Relaxed point defects in CdGa4SSb4 (Cm)

Each is one defect in a periodic cell, named by the atoms that it adds and removes. Nearby atoms may have rearranged, and its site needn't be the most stable one. Unless it was free, the lattice is the bulk crystal's, which may come from another functional.

Cd in place of one Sb atom (Cd6Ga20S5Sb19, charge -1), relaxed in r2SCAN:
50
Lattice="-5.1408 0 9.1685 -7.1036 10.7815 -0.0203 -7.1036 -10.7815 -0.0203" pbc="T T T"
Ga -7.036 -6.483 -0.008
Ga -7.03 6.484 -0.01
Sb -6.427 -4.281 1.273
Sb -13.46 -2.126 1.317
Cd -6.432 -0.018 1.319
Sb -13.477 2.115 1.312
Sb -6.418 4.279 1.266
Ga -10.938 -6.444 1.821
Ga -10.819 -2.138 1.78
Ga -10.836 2.123 1.767
Ga -10.94 6.438 1.816
Ga -3.818 -0.006 2.068
Sb -10.066 0 3.111
Sb -10.313 -4.304 3.194
Sb -10.315 4.279 3.185
Sb -10.313 -8.579 3.272
Sb -10.301 8.567 3.27
Ga -7.727 -4.264 3.601
Ga -14.799 -2.14 3.611
Ga -14.799 2.144 3.616
Ga -7.728 4.286 3.584
Ga -7.413 0.036 3.694
Sb -7.221 -6.434 5.039
Sb -14.25 -0.003 5.049
Sb -7.222 6.439 5.031
Sb -7.179 -2.159 5.129
Sb -7.163 2.202 5.151
Cd -11.46 -0.009 5.556
Cd -11.616 -4.368 5.656
Cd -11.609 4.333 5.65
Cd -11.565 -8.589 5.773
Cd -11.583 8.593 5.756
S -10.874 -2.21 6.941
S -10.877 2.196 6.966
S -10.903 -6.429 7.135
S -18.017 0.004 7.108
S -10.917 6.441 7.118
Ga -8.527 -6.472 7.33
Ga -8.542 6.446 7.317
Ga -8.552 -2.169 7.362
Ga -15.605 -0.017 7.355
Ga -8.554 2.169 7.374
Sb -14.778 -2.208 8.59
Sb -14.772 2.177 8.589
Sb -7.717 -4.311 8.674
Sb -7.727 4.31 8.678
Sb -7.882 0 8.767
Ga -12.057 -2.031 9.031
Ga -12.069 2.021 9.059
Ga -5.138 -0.009 9.155

Cd in place of one Sb atom (Cd6Ga20S5Sb19, charge -3), relaxed in r2SCAN:
50
Lattice="-5.1408 0 9.1685 -7.1036 10.7815 -0.0203 -7.1036 -10.7815 -0.0203" pbc="T T T"
Sb -6.349 -4.322 1.299
Sb -13.48 -2.096 1.292
Sb -6.306 -0.001 1.347
Sb -13.46 2.105 1.297
Sb -6.355 4.319 1.302
Ga -3.631 0.013 1.743
Ga -10.84 -6.492 1.793
Ga -10.832 6.494 1.795
Ga -10.913 -2.161 1.863
Ga -10.89 2.164 1.861
Sb -10.27 -4.335 3.199
Sb -10.265 -0.004 3.238
Sb -10.256 4.332 3.209
Sb -10.321 -8.627 3.257
Sb -10.342 8.642 3.252
Ga -7.732 -8.609 3.602
Ga -7.685 -4.297 3.602
Ga -7.669 -0.007 3.634
Ga -7.667 4.294 3.617
Ga -7.749 8.614 3.605
Sb -14.251 -0.001 4.999
Sb -7.186 -6.463 5.057
Sb -7.231 -2.187 5.096
Sb -7.2 2.169 5.084
Sb -7.184 6.469 5.062
Cd -11.583 -8.634 5.728
Cd -11.575 -4.372 5.676
Cd -11.561 0.007 5.709
Cd -11.582 4.358 5.681
Cd -11.613 8.617 5.729
S -17.866 -0.001 7.027
S -10.858 -6.467 7.131
S -11.016 -2.201 7.06
S -10.978 2.216 7.066
S -10.857 6.481 7.127
Ga -15.54 -0.003 7.281
Ga -8.469 -6.48 7.372
Ga -8.606 -1.991 7.401
Ga -8.558 1.971 7.398
Ga -8.467 6.467 7.377
Sb -7.711 -4.27 8.584
Cd -7.659 -0.02 8.646
Sb -7.702 4.26 8.598
Sb -14.817 -2.138 8.669
Sb -14.811 2.132 8.659
Ga -5.163 0.015 8.981
Ga -12.17 -6.495 9.137
Ga -12.177 -2.136 9.12
Ga -12.171 2.138 9.113
Ga -12.175 6.5 9.128

Cd in place of one Sb atom (Cd6Ga20S5Sb19, charge -2, atomic moments summing to 0.5 μB), relaxed in r2SCAN:
50
Lattice="-5.1408 0 9.1685 -7.1036 10.7815 -0.0203 -7.1036 -10.7815 -0.0203" pbc="T T T"
Sb -6.356 -4.326 1.313
Sb -13.454 -2.117 1.296
Sb -6.365 -0.004 1.31
Sb -13.432 2.11 1.305
Sb -6.359 4.314 1.309
Ga -10.844 -6.468 1.765
Ga -3.75 -0.005 1.783
Ga -10.84 6.469 1.782
Ga -10.886 -2.164 1.864
Ga -10.862 2.169 1.868
Sb -10.293 -8.622 3.187
Sb -10.259 -4.337 3.206
Sb -10.252 -0.005 3.236
Sb -10.25 4.334 3.218
Sb -10.323 8.629 3.212
Ga -7.708 -8.614 3.597
Ga -7.685 -4.293 3.632
Ga -7.669 4.298 3.633
Ga -7.727 8.622 3.597
Ga -7.657 -0.006 3.661
Sb -14.262 0 5.009
Sb -7.186 -6.469 5.061
Sb -7.222 -2.167 5.14
Sb -7.199 2.164 5.11
Sb -7.182 6.477 5.056
Cd -11.576 -8.652 5.698
Cd -11.577 -4.385 5.671
Cd -11.562 0.005 5.7
Cd -11.583 4.369 5.677
Cd -11.598 8.64 5.721
S -11.012 -2.211 7.048
S -10.866 -6.486 7.113
S -17.894 0.006 7.053
S -10.978 2.223 7.052
S -10.857 6.496 7.108
Ga -15.552 -0.001 7.298
Ga -8.482 -6.485 7.362
Ga -8.586 2.019 7.438
Ga -8.472 6.486 7.359
Ga -8.63 -2.03 7.458
Sb -7.701 -4.294 8.588
Cd -7.649 -0.004 8.624
Sb -7.696 4.295 8.587
Sb -14.815 -2.141 8.664
Sb -14.815 2.141 8.656
Ga -5.143 0.004 9.044
Ga -12.165 -6.504 9.132
Ga -12.18 -2.167 9.097
Ga -12.176 2.16 9.087
Ga -12.163 6.492 9.12

Cd in place of one Ga atom (Cd6Ga19S5Sb20, charge -1), relaxed in r2SCAN:
50
Lattice="-5.1408 0 9.1685 -7.1036 10.7815 -0.0203 -7.1036 -10.7815 -0.0203" pbc="T T T"
Sb -6.375 -4.284 1.333
Sb -13.462 -2.225 1.348
Sb -6.405 0.001 1.347
Sb -6.375 4.282 1.334
Sb -13.461 2.224 1.353
Ga -10.873 -6.477 1.817
Ga -3.806 0 1.826
Ga -10.874 6.476 1.819
Ga -10.888 -2.185 1.851
Ga -10.887 2.186 1.853
Sb -10.282 -8.629 3.194
Sb -10.272 -4.336 3.228
Sb -10.297 -0.002 3.212
Sb -10.271 4.332 3.232
Sb -10.284 8.626 3.195
Ga -7.704 -4.307 3.646
Ga -14.809 -2.168 3.613
Ga -7.735 0.009 3.648
Ga -14.806 2.195 3.617
Ga -7.702 4.326 3.648
Sb -14.231 0.009 5.007
Sb -7.183 -6.455 5.096
Sb -7.182 -2.154 5.081
Sb -7.181 2.164 5.083
Sb -7.183 6.475 5.093
Cd -11.552 -8.617 5.672
Cd -11.578 -4.344 5.698
Cd -11.546 -0.003 5.698
Cd -11.579 4.338 5.701
Cd -11.553 8.617 5.676
S -17.868 0.005 6.886
S -10.876 -6.464 7.118
S -10.932 -2.174 7.092
S -10.925 2.189 7.092
S -10.874 6.478 7.118
Ga -8.562 -2.152 7.329
Ga -15.571 0 7.25
Ga -8.555 2.143 7.338
Ga -8.5 -6.463 7.366
Ga -8.499 6.462 7.364
Sb -14.823 -2.143 8.643
Sb -7.821 -0.009 8.627
Sb -14.824 2.143 8.645
Sb -7.701 -4.297 8.654
Sb -7.699 4.296 8.655
Cd -19.281 -0.001 9.028
Ga -12.151 -6.446 9.144
Ga -12.187 -2.142 9.12
Ga -12.186 2.146 9.116
Ga -12.152 6.448 9.14

Ga in place of one S atom (Cd5Ga21S4Sb20, charge +1), relaxed in r2SCAN:
50
Lattice="-5.1408 0 9.1685 -7.1036 10.7815 -0.0203 -7.1036 -10.7815 -0.0203" pbc="T T T"
Sb -13.504 2.083 1.224
Sb -13.502 -2.191 1.322
Sb -6.424 -0.026 1.317
Sb -6.374 4.295 1.331
Sb -6.354 -4.346 1.358
Ga -10.842 -6.46 1.777
Ga -10.866 -2.155 1.804
Ga -10.891 2.121 1.781
Ga -10.882 6.462 1.854
Ga -3.821 0.013 1.951
Sb -10.337 -8.573 3.219
Sb -10.284 -4.295 3.206
Sb -10.286 -0.007 3.211
Sb -10.334 4.285 3.184
Sb -10.334 8.641 3.305
Ga -7.734 -8.624 3.606
Ga -7.689 -4.305 3.644
Ga -14.827 -2.161 3.634
Ga -7.771 4.333 3.589
Ga -7.667 0.004 3.664
Sb -14.212 0.004 4.979
Sb -7.207 2.204 5.019
Sb -7.176 -6.467 5.062
Sb -7.108 -2.137 5.094
Sb -7.213 6.459 5.054
Cd -11.614 -8.381 5.732
Cd -11.607 -4.223 5.654
Cd -11.495 0.024 5.718
Cd -11.569 4.284 5.686
Cd -11.473 8.654 5.937
Ga -10.857 -10.399 7.014
S -10.875 -6.274 7.101
S -10.871 -2.127 7.087
S -10.888 2.162 7.107
S -10.86 6.411 7.122
Ga -15.561 -0.184 7.24
Ga -8.518 -6.498 7.334
Ga -8.497 -2.197 7.349
Ga -8.495 2.128 7.319
Ga -8.48 6.432 7.346
Sb -14.731 -2.21 8.644
Sb -14.853 2.079 8.58
Sb -7.673 4.284 8.632
Sb -7.813 -0.031 8.71
Sb -14.8 6.443 8.663
Ga -12.136 -6.485 9.089
Ga -12.103 -2.215 9.117
Ga -5.198 -0.139 9.106
Ga -12.179 2.144 9.106
Ga -12.156 6.438 9.115

Ga in place of one S atom (Cd5Ga21S4Sb20, charge +3), loosely relaxed in r2SCAN:
50
Lattice="-5.1408 0 9.1685 -7.1036 10.7815 -0.0203 -7.1036 -10.7815 -0.0203" pbc="T T T"
Sb -13.47 2.165 1.221
Sb -6.364 -4.309 1.348
Sb -13.506 -2.133 1.264
Sb -6.453 0.003 1.348
Sb -6.348 4.329 1.368
Ga -10.828 -6.464 1.838
Ga -10.883 -2.132 1.792
Ga -10.871 2.134 1.797
Ga -10.874 6.41 1.848
Ga -3.851 -0.034 1.952
Sb -10.234 -8.653 3.197
Sb -10.328 -4.275 3.215
Sb -10.318 0.001 3.212
Sb -10.297 4.267 3.225
Sb -10.293 8.602 3.252
Ga -7.734 -4.345 3.596
Ga -14.791 -2.193 3.623
Ga -14.742 2.166 3.573
Ga -7.721 4.299 3.633
Ga -7.695 -0.007 3.679
Sb -14.132 -0.001 4.91
Sb -7.17 -6.457 5.049
Sb -7.265 -2.178 5.07
Sb -7.235 2.141 5.103
Sb -7.193 6.444 5.07
Cd -11.631 -8.257 5.566
Cd -11.594 -4.247 5.692
Cd -11.568 4.275 5.698
Cd -11.675 8.397 5.664
Cd -11.438 0.016 5.761
S -10.852 -6.362 7.118
S -10.906 -2.14 7.116
Ga -17.884 -0.147 7.056
S -10.89 2.172 7.126
S -10.889 6.416 7.11
Ga -15.373 0.047 7.206
Ga -8.48 -6.465 7.327
Ga -8.511 6.481 7.333
Ga -8.541 -2.199 7.382
Ga -8.526 2.177 7.399
Sb -14.794 -6.437 8.641
Sb -14.806 -2.125 8.608
Sb -14.771 2.187 8.632
Sb -7.865 -0.01 8.715
Sb -14.794 6.458 8.67
Ga -12.159 -6.439 9.092
Ga -12.158 -2.166 9.129
Ga -5.273 -0.003 9.148
Ga -12.125 2.194 9.143
Ga -12.156 6.457 9.12

Ga in place of one S atom (Cd5Ga21S4Sb20, charge -1), relaxed in r2SCAN:
50
Lattice="-5.1408 0 9.1685 -7.1036 10.7815 -0.0203 -7.1036 -10.7815 -0.0203" pbc="T T T"
Sb -13.496 2.047 1.212
Sb -13.511 -2.173 1.325
Sb -6.42 -0.019 1.342
Sb -6.365 4.281 1.344
Sb -6.361 -4.325 1.374
Ga -10.894 2.096 1.742
Ga -10.834 -6.464 1.797
Ga -10.886 -2.125 1.77
Ga -3.864 0.023 1.944
Ga -10.876 6.483 1.866
Sb -10.318 -8.575 3.239
Sb -10.279 -4.271 3.184
Sb -10.265 -0.005 3.209
Sb -10.338 4.269 3.158
Sb -10.331 8.654 3.327
Ga -7.721 -8.647 3.567
Ga -7.773 4.292 3.613
Ga -7.725 8.616 3.63
Ga -7.693 -4.29 3.679
Ga -7.704 0.017 3.655
Sb -14.153 -0.001 4.969
Sb -7.226 6.451 5.049
Sb -7.187 -6.483 5.057
Sb -7.116 -2.115 5.132
Sb -7.149 2.191 5.051
Cd -11.61 -4.228 5.639
Cd -11.487 0.013 5.705
Cd -11.574 4.258 5.67
Cd -11.535 -8.401 5.772
Cd -11.484 8.623 5.938
Ga -10.91 -10.448 7.091
S -10.851 -6.249 7.125
S -10.886 -2.143 7.105
Ga -15.655 -0.129 7.09
S -10.861 2.162 7.111
S -10.859 6.379 7.132
Ga -8.471 2.121 7.329
Ga -8.488 -6.486 7.358
Ga -8.52 -2.161 7.366
Ga -8.468 6.449 7.364
Sb -14.765 -6.492 8.623
Sb -14.767 -2.139 8.591
Sb -14.824 2.063 8.551
Sb -14.785 6.469 8.672
Sb -7.835 -0.022 8.754
Ga -5.217 -0.177 8.976
Ga -12.118 -6.493 9.125
Ga -12.162 -2.198 9.129
Ga -12.187 2.142 9.101
Ga -12.141 6.438 9.146

Ga in place of one S atom (Cd5Ga21S4Sb20, charge -3), relaxed in r2SCAN:
50
Lattice="-5.1408 0 9.1685 -7.1036 10.7815 -0.0203 -7.1036 -10.7815 -0.0203" pbc="T T T"
Sb -13.528 -2.087 1.336
Sb -6.394 -0.005 1.329
Sb -13.512 2.132 1.345
Sb -6.35 4.333 1.345
Sb -6.368 -4.316 1.355
Ga -10.842 -6.513 1.783
Ga -10.906 -2.145 1.78
Ga -10.895 2.151 1.803
Ga -10.855 6.468 1.775
Ga -3.812 -0.017 1.882
Sb -10.336 -8.616 3.241
Sb -10.349 -4.328 3.169
Sb -10.258 -0.006 3.202
Sb -10.311 4.314 3.191
Sb -10.331 8.571 3.22
Ga -7.74 -8.626 3.648
Ga -7.79 -4.317 3.623
Ga -14.839 -2.144 3.631
Ga -7.695 0.004 3.644
Ga -7.743 4.306 3.637
Sb -7.179 -2.2 5.031
Sb -7.21 -6.467 5.074
Sb -14.234 0.012 5.063
Sb -7.125 2.18 5.052
Sb -7.199 6.473 5.076
Cd -11.58 -4.286 5.696
Cd -11.539 -0.012 5.671
Cd -11.591 4.28 5.685
Cd -11.497 -8.655 5.84
Cd -11.552 8.595 5.766
Ga -18.046 -0.066 6.939
S -10.844 -6.35 7.134
S -10.873 -2.143 7.114
S -10.878 2.154 7.103
S -10.861 6.357 7.121
Ga -8.48 -2.114 7.319
Ga -15.719 0.064 7.268
Ga -8.483 2.123 7.316
Ga -8.475 -6.462 7.376
Ga -8.489 6.484 7.367
Sb -14.768 -6.48 8.606
Sb -14.792 -2.091 8.595
Sb -14.755 2.152 8.641
Sb -14.763 6.49 8.602
Sb -7.734 0.006 8.72
Ga -12.143 -10.742 8.98
Ga -12.126 -6.479 9.141
Ga -12.191 -2.188 9.129
Ga -12.152 2.192 9.134
Ga -12.123 6.509 9.137

Ga in place of one S atom (Cd5Ga21S4Sb20, charge -2, atomic moments summing to 0.5 μB), loosely relaxed in r2SCAN:
50
Lattice="-5.1408 0 9.1685 -7.1036 10.7815 -0.0203 -7.1036 -10.7815 -0.0203" pbc="T T T"
Sb -13.515 -2.132 1.332
Sb -6.407 -0.012 1.34
Sb -13.511 2.085 1.275
Sb -6.359 4.308 1.35
Sb -6.362 -4.319 1.361
Ga -10.838 -6.484 1.793
Ga -10.891 -2.128 1.775
Ga -10.898 2.119 1.764
Ga -10.864 6.48 1.82
Ga -3.84 0.007 1.922
Sb -10.329 -8.59 3.245
Sb -10.303 -4.293 3.172
Sb -10.261 -0.001 3.208
Sb -10.327 4.287 3.166
Sb -10.326 8.611 3.272
Ga -7.731 -8.624 3.601
Ga -14.83 -2.155 3.62
Ga -7.763 4.299 3.629
Ga -7.732 -4.296 3.65
Ga -7.699 0.017 3.652
Sb -14.19 0.011 5.004
Sb -7.198 -6.471 5.066
Sb -7.148 -2.152 5.083
Sb -7.135 2.189 5.056
Sb -7.21 6.462 5.064
Cd -11.591 -4.261 5.661
Cd -11.513 0.002 5.691
Cd -11.581 4.267 5.673
Cd -11.508 -8.536 5.821
Cd -11.515 8.601 5.849
Ga -18.037 0.104 6.995
S -10.851 -6.306 7.129
S -10.884 -2.144 7.107
S -10.874 2.159 7.11
S -10.862 6.37 7.125
Ga -15.67 -0.036 7.169
Ga -8.506 -2.14 7.341
Ga -8.481 2.125 7.323
Ga -8.482 -6.475 7.367
Ga -8.478 6.468 7.365
Sb -14.768 -6.483 8.617
Sb -14.777 -2.117 8.594
Sb -14.789 2.102 8.589
Sb -14.775 6.479 8.636
Sb -7.796 -0.01 8.74
Ga -5.146 -0.072 9
Ga -12.124 -6.486 9.135
Ga -12.175 -2.192 9.13
Ga -12.172 2.169 9.124
Ga -12.132 6.474 9.145

Ga in place of one Cd atom (Cd4Ga21S5Sb20, charge -1), relaxed in r2SCAN:
50
Lattice="-5.1408 0 9.1685 -7.1036 10.7815 -0.0203 -7.1036 -10.7815 -0.0203" pbc="T T T"
Sb -13.499 -2.142 1.281
Sb -6.423 -0.007 1.267
Sb -13.507 2.137 1.29
Sb -6.358 -4.323 1.363
Sb -6.37 4.348 1.379
Ga -10.854 -6.482 1.808
Ga -10.899 -2.109 1.833
Ga -3.82 -0.009 1.82
Ga -10.901 2.089 1.812
Ga -10.854 6.477 1.815
Sb -10.286 -8.657 3.197
Sb -10.308 -4.313 3.181
Sb -10.325 4.289 3.17
Sb -10.274 8.641 3.208
Sb -10.465 -0.007 3.352
Ga -7.738 -4.323 3.637
Ga -14.793 -2.112 3.614
Ga -7.856 -0.005 3.568
Ga -14.805 2.09 3.626
Ga -7.762 4.325 3.644
Sb -7.211 -2.138 5.035
Sb -14.056 -0.016 5.043
Sb -7.213 2.136 5.025
Sb -7.206 -6.483 5.052
Sb -7.203 6.474 5.055
Cd -11.597 -4.536 5.649
Cd -11.602 4.482 5.646
Cd -11.602 -8.695 5.662
Cd -11.598 8.685 5.669
Ga -11.309 0.009 6.188
S -10.875 -6.589 7.116
S -10.862 -2.562 7.143
S -17.949 0.007 7.069
S -10.879 6.578 7.096
Ga -15.525 0.006 7.239
S -10.827 2.585 7.195
Ga -8.494 -6.493 7.341
Ga -8.535 -2.209 7.313
Ga -8.509 2.238 7.318
Ga -8.505 6.519 7.336
Sb -14.773 -6.423 8.622
Sb -14.796 -2.133 8.648
Sb -7.782 0.009 8.599
Sb -14.777 2.145 8.638
Sb -14.78 6.455 8.626
Ga -12.15 -6.46 9.127
Ga -12.145 -2.222 9.083
Ga -5.107 0.001 9.085
Ga -12.133 2.235 9.118
Ga -12.151 6.474 9.107

Sb in place of one Ga atom (Cd10Ga39S10Sb41, charge +2), relaxed in r2SCAN:
100
Lattice="-14.2072 0 -0.0405 1.9628 10.7815 9.1887 -1.9628 10.7815 -9.1887" pbc="T T T"
Sb -8.239 10.795 -8.007
Ga -5.653 10.792 -7.316
Sb -5.142 8.616 -5.951
Sb -12.413 10.785 -5.967
Sb -5.137 12.967 -5.954
Ga -2.564 8.606 -5.526
Sb -9.647 10.778 -5.536
Ga -2.559 12.945 -5.529
Sb -2.035 6.452 -4.099
Sb -2.043 10.777 -4.109
Sb -2.031 15.098 -4.1
Sb -9.104 8.443 -4.017
Sb -9.102 13.11 -4.022
Cd -6.423 4.321 -3.467
Cd -13.551 6.457 -3.457
Cd -6.34 8.638 -3.451
Cd -6.336 12.94 -3.456
Cd -13.547 15.112 -3.458
Cd -6.42 17.256 -3.469
Cd -13.579 10.784 -3.386
S -12.85 4.31 -2.079
S -5.737 6.471 -2.068
S -12.861 8.618 -2.074
S -5.738 10.786 -2.062
S -12.858 12.943 -2.073
S -5.737 15.1 -2.065
S -12.849 17.255 -2.08
Ga -10.486 4.326 -1.857
Ga -10.484 17.243 -1.859
Ga -3.36 2.165 -1.832
Ga -3.356 6.469 -1.83
Ga -10.518 8.638 -1.78
Ga -3.354 10.787 -1.822
Ga -10.515 12.934 -1.781
Ga -3.356 15.102 -1.831
Ga -3.362 19.407 -1.831
Sb -9.684 2.161 -0.546
Sb -2.557 4.316 -0.512
Sb -9.673 6.464 -0.522
Sb -2.572 8.629 -0.51
Sb -9.672 10.788 -0.509
Sb -2.573 12.947 -0.508
Sb -9.673 15.11 -0.52
Sb -2.561 17.259 -0.511
Sb -9.685 19.41 -0.546
Ga -7.055 2.236 -0.091
Ga -14.122 4.324 -0.072
Ga -7.024 6.499 -0.073
Ga -14.144 8.633 -0.06
Ga -7.017 10.797 -0.052
Ga -14.143 12.938 -0.059
Ga -7.025 15.089 -0.069
Ga -14.124 17.247 -0.074
Ga -7.056 19.352 -0.087
Sb -13.483 2.161 1.312
Sb -6.36 4.347 1.318
Sb -13.489 6.478 1.317
Sb -6.38 8.64 1.328
Sb -13.49 10.785 1.322
Sb -6.379 12.95 1.333
Sb -13.488 15.095 1.317
Sb -6.362 17.239 1.321
Sb -13.489 19.412 1.312
Ga -10.884 2.22 1.802
Ga -3.758 4.34 1.841
Ga -10.896 6.495 1.835
Ga -3.78 8.64 1.846
Ga -10.897 10.787 1.848
Ga -3.779 12.944 1.848
Ga -10.895 15.082 1.837
Ga -3.76 17.242 1.844
Ga -10.888 19.353 1.801
Sb -10.322 4.338 3.236
Sb -3.193 6.488 3.24
Sb -10.301 8.635 3.232
Sb -3.198 10.792 3.238
Sb -10.301 12.941 3.231
Sb -3.193 15.095 3.244
Sb -10.324 17.238 3.238
Ga -7.751 4.382 3.572
Ga -7.726 8.626 3.623
Ga -7.728 12.923 3.626
Ga -7.753 17.169 3.575
Ga -0.619 6.469 3.658
Ga -0.627 10.774 3.663
Ga -0.619 15.08 3.659
Sb -7.17 6.479 5.075
Sb -0.073 8.622 5.09
Sb -7.169 10.775 5.064
Sb -0.073 12.929 5.089
Sb -7.173 15.073 5.077
Cd -11.578 8.632 5.712
Cd -4.466 10.789 5.718
Cd -11.578 12.943 5.712
S -3.784 8.629 7.129
S -10.882 10.784 7.101
S -3.781 12.941 7.126
Ga -8.515 10.785 7.315
Sb -0.591 10.786 8.669
Ga -12.149 10.788 9.105

Ga in place of one Cd atom (Cd9Ga41S10Sb40, charge +1), relaxed in r2SCAN:
100
Lattice="-14.2072 0 -0.0405 1.9628 10.7815 9.1887 -1.9628 10.7815 -9.1887" pbc="T T T"
Sb -8.356 10.789 -7.849
Ga -12.87 8.605 -7.332
Ga -5.748 10.787 -7.327
Ga -12.868 12.973 -7.333
Sb -5.136 8.646 -5.929
Sb -12.282 10.79 -5.906
Sb -5.131 12.929 -5.93
Ga -2.543 8.591 -5.542
Ga -9.668 10.775 -5.528
Ga -2.54 12.955 -5.54
Sb -2.033 6.436 -4.112
Sb -9.125 8.606 -4.136
Sb -1.953 10.773 -4.091
Sb -9.121 12.943 -4.134
Sb -2.03 15.111 -4.109
Cd -6.429 4.308 -3.461
Cd -13.54 6.5 -3.497
Cd -6.422 8.621 -3.459
Ga -13.54 10.784 -3.53
Cd -6.416 12.941 -3.46
Cd -13.536 15.062 -3.496
Cd -6.429 17.255 -3.462
S -12.896 8.802 -2.196
S -12.894 12.758 -2.195
S -12.851 4.337 -2.094
S -5.749 6.465 -2.069
S -5.705 10.779 -2.083
S -5.748 15.095 -2.069
S -12.85 17.223 -2.094
Ga -10.467 8.671 -1.887
Ga -10.461 12.9 -1.884
Ga -3.374 2.157 -1.834
Ga -10.478 4.316 -1.838
Ga -3.375 6.456 -1.843
Ga -3.336 10.782 -1.797
Ga -3.374 15.109 -1.841
Ga -10.477 17.254 -1.837
Ga -3.374 19.408 -1.834
Sb -9.683 2.151 -0.505
Sb -2.577 4.312 -0.507
Sb -9.704 6.494 -0.543
Sb -2.585 8.612 -0.508
Sb -9.655 10.785 -0.525
Sb -2.586 12.955 -0.508
Sb -9.7 15.079 -0.541
Sb -2.576 17.256 -0.506
Sb -9.684 19.423 -0.503
Ga -7.031 2.163 -0.054
Ga -14.137 4.331 -0.093
Ga -7.042 6.478 -0.07
Ga -14.157 8.676 -0.11
Ga -6.995 10.786 -0.07
Ga -14.157 12.891 -0.111
Ga -7.037 15.092 -0.068
Ga -14.136 17.238 -0.093
Ga -7.032 19.409 -0.05
Sb -13.487 2.169 1.293
Sb -6.376 4.323 1.326
Sb -13.48 6.502 1.263
Sb -6.386 8.627 1.325
Sb -13.479 10.785 1.319
Sb -6.383 12.946 1.326
Sb -13.48 15.068 1.262
Sb -6.376 17.251 1.33
Sb -13.488 19.403 1.292
Ga -10.891 6.493 1.823
Ga -10.877 10.787 1.833
Ga -10.892 15.082 1.824
Ga -3.769 4.312 1.86
Ga -3.79 8.622 1.856
Ga -3.788 12.95 1.857
Ga -3.767 17.258 1.86
Sb -10.29 4.342 3.223
Sb -3.19 6.471 3.245
Sb -10.3 8.634 3.225
Sb -3.199 10.787 3.234
Sb -10.3 12.942 3.225
Sb -3.189 15.102 3.246
Sb -10.295 17.235 3.222
Ga -7.713 4.322 3.627
Ga -0.61 6.486 3.625
Ga -7.723 8.619 3.631
Ga -7.723 12.926 3.631
Ga -0.609 15.058 3.622
Ga -7.717 17.225 3.629
Ga -0.626 10.773 3.663
Sb -7.176 6.473 5.079
Sb -0.07 8.619 5.09
Sb -7.175 10.773 5.071
Sb -0.071 12.928 5.09
Sb -7.176 15.075 5.078
Cd -11.571 8.615 5.71
Cd -4.466 10.781 5.728
Cd -11.572 12.948 5.71
S -3.789 8.624 7.133
S -10.892 10.78 7.104
S -3.788 12.934 7.13
Ga -8.515 10.785 7.338
Sb -0.626 10.783 8.683
Ga -12.183 10.785 9.101

One interstitial Cd atom (Cd11Ga40S10Sb40, charge +2), relaxed in r2SCAN:
101
Lattice="-14.2072 0 -0.0405 1.9628 10.7815 9.1887 -1.9628 10.7815 -9.1887" pbc="T T T"
Sb -8.325 10.783 -7.897
Ga -12.868 8.675 -7.399
Ga -5.731 10.793 -7.364
Sb -5.153 8.632 -5.963
Sb -12.243 10.798 -5.993
Sb -5.148 12.947 -5.978
Ga -2.574 8.662 -5.593
Ga -9.665 10.771 -5.605
Ga -2.575 12.941 -5.574
Sb -9.117 12.924 -4.175
Sb -2.048 6.492 -4.12
Sb -9.126 8.632 -4.148
Sb -2.025 10.789 -4.133
Sb -2.013 15.085 -4.134
Cd -6.426 8.635 -3.48
Cd -13.531 10.825 -3.526
Cd -6.414 12.944 -3.495
Cd -13.515 15.094 -3.524
Cd -6.412 17.244 -3.495
Cd -6.407 4.313 -3.434
Cd -13.503 6.672 -3.401
S -12.84 4.314 -2.131
S -5.722 6.478 -2.09
S -12.809 8.704 -2.072
S -5.741 10.788 -2.09
S -12.832 12.945 -2.114
S -5.72 15.092 -2.093
S -12.834 17.24 -2.115
Ga -10.45 4.314 -1.865
Ga -10.418 8.639 -1.863
Ga -3.369 10.785 -1.872
Ga -10.454 12.912 -1.917
Ga -3.347 15.094 -1.876
Ga -10.457 17.281 -1.916
Ga -3.366 2.171 -1.81
Ga -3.363 6.46 -1.808
Sb -9.601 15.098 -0.673
Sb -9.659 2.158 -0.553
Sb -9.655 6.474 -0.555
Sb -2.552 4.316 -0.515
Sb -2.569 8.641 -0.539
Sb -9.654 10.801 -0.539
Sb -2.575 12.938 -0.545
Sb -2.576 17.251 -0.546
Sb -9.653 19.395 -0.542
Ga -7.011 2.163 -0.084
Ga -14.113 4.315 -0.104
Ga -7.006 6.474 -0.083
Ga -14.141 8.617 -0.086
Ga -7.006 10.786 -0.081
Ga -14.143 12.907 -0.138
Ga -6.977 15.097 -0.085
Ga -14.144 17.292 -0.138
Ga -7.007 19.408 -0.085
Sb -13.488 15.101 1.208
Sb -13.461 2.165 1.281
Sb -6.366 4.318 1.298
Sb -13.46 6.468 1.281
Sb -6.362 8.634 1.296
Sb -13.483 10.783 1.274
Sb -6.379 12.942 1.317
Sb -6.379 17.257 1.315
Sb -13.486 19.42 1.272
Ga -10.818 15.105 1.635
Ga -10.864 2.168 1.802
Ga -3.775 4.322 1.833
Ga -10.862 6.468 1.796
Ga -3.768 8.627 1.826
Ga -10.904 10.747 1.796
Ga -3.773 12.917 1.815
Ga -3.773 17.279 1.811
Sb -10.281 4.321 3.192
Sb -3.182 6.476 3.213
Sb -10.284 8.62 3.196
Sb -3.188 10.785 3.23
Sb -10.276 12.945 3.167
Sb -3.267 15.099 3.214
Sb -10.274 17.26 3.167
Ga -7.708 4.306 3.594
Ga -0.609 6.449 3.617
Ga -7.706 8.619 3.588
Ga -0.609 10.722 3.598
Ga -7.679 12.947 3.644
Ga -0.708 15.083 3.565
Ga -7.676 17.233 3.647
Cd -12.183 15.101 4.187
Sb -7.154 6.468 5.017
Sb -7.166 10.764 5.036
Sb -0.063 8.599 5.062
Sb -0.083 12.897 5.069
Sb -7.145 15.089 5.068
Cd -11.569 8.583 5.663
Cd -4.466 10.772 5.711
Cd -11.539 12.74 5.785
S -3.779 8.614 7.096
S -10.85 10.701 7.114
S -3.763 12.926 7.098
Ga -1.409 8.622 7.322
Ga -8.458 10.772 7.323
Sb -0.609 10.773 8.648
Ga -12.181 10.8 9.098
